Ac2SeSBr2 (P-4m2)

This crystal was modelled from AcSBr (P4/nmm; itself a constructed crystal) by replacing 50% of the S by Se in an ordered pattern.

Method
Our DFT code relaxed the cell in r2SCAN, with our DFT code's soft PAW datasets, plane waves to 590 eV, Gaussian smearing of 0.02 eV. That geometry also served for the hybrid HSE06 (VASP). A copy was also relaxed with PBEsol (our DFT code) and PBEsol+SOC (VASP).

Computing times, on virtual CPUs of a shared Intel Xeon server
Method | k-points | One run
r2SCAN (our DFT code) | 5×5×3 | 3.4 min on 1 CPU
PBEsol (our DFT code) | 5×5×3 | 89 s on 1 CPU
PBEsol+SOC (VASP) | 5×5×3 | not given
HLE17 (VASP) | 5×5×3 | not given
r2SCAN+D3(BJ) (our DFT code) | 5×5×3 | 76 s on 1 CPU
HSE06 (VASP) | 3×3×2 | not given
HSE12 (VASP) | 3×3×2 | not given
One run is the wall time to compute the 6-atom cell from scratch, at fixed geometry with those k-points, plus any analysis of its bands, orbitals and charges, which differs between methods.

The formation energy's elemental references include the Br2 molecule and the S8 molecule.

Structure
data_Ac2SeSBr2
_symmetry_space_group_name_H-M 'P-4m2'
_symmetry_Int_Tables_number 115
_cell_length_a 5.196
_cell_length_b 5.196
_cell_length_c 7.409
_cell_angle_alpha 90
_cell_angle_beta 90
_cell_angle_gamma 90
loop_
_atom_site_label
_atom_site_fract_x
_atom_site_fract_y
_atom_site_fract_z
Se1 0 0 0
S1 0.5 0.5 0
Br1 0 0 0.5
Br2 0.5 0.5 0.5
Ac1 0 0.5 0.2091

Ac has 4 Br at 3.38, 2 S at 3.02 and 2 Se at 3.02 Å.

Properties
Property | r2SCAN | HSE06 | PBEsol | PBEsol+SOC
Band gap (eV) | 3.32 | 3.82 | 2.77 | 2.73
Formation energy (eV/atom) | −2.477 | n/a | −2.166 | −2.138
Volume per atom (Å³) | 33.34 | n/a | 31.85 | 31.81
Mean static permittivity | 12.7 | n/a | 13.0 | n/a
Bulk modulus (GPa) | n/a | n/a | 48 | n/a
Harmonic-mean electron mass (m_e) | 0.592 | n/a | 0.548 | n/a

In r2SCAN the gap is indirect; the valence edge is mainly S p and Se p; the conduction edge is mainly Ac d. HLE17 in the program VASP disagrees on the harmonic-mean electron mass, giving 0.816 m_e.

Stability
At 0 K, r2SCAN finds no imaginary vibration at the zone centre.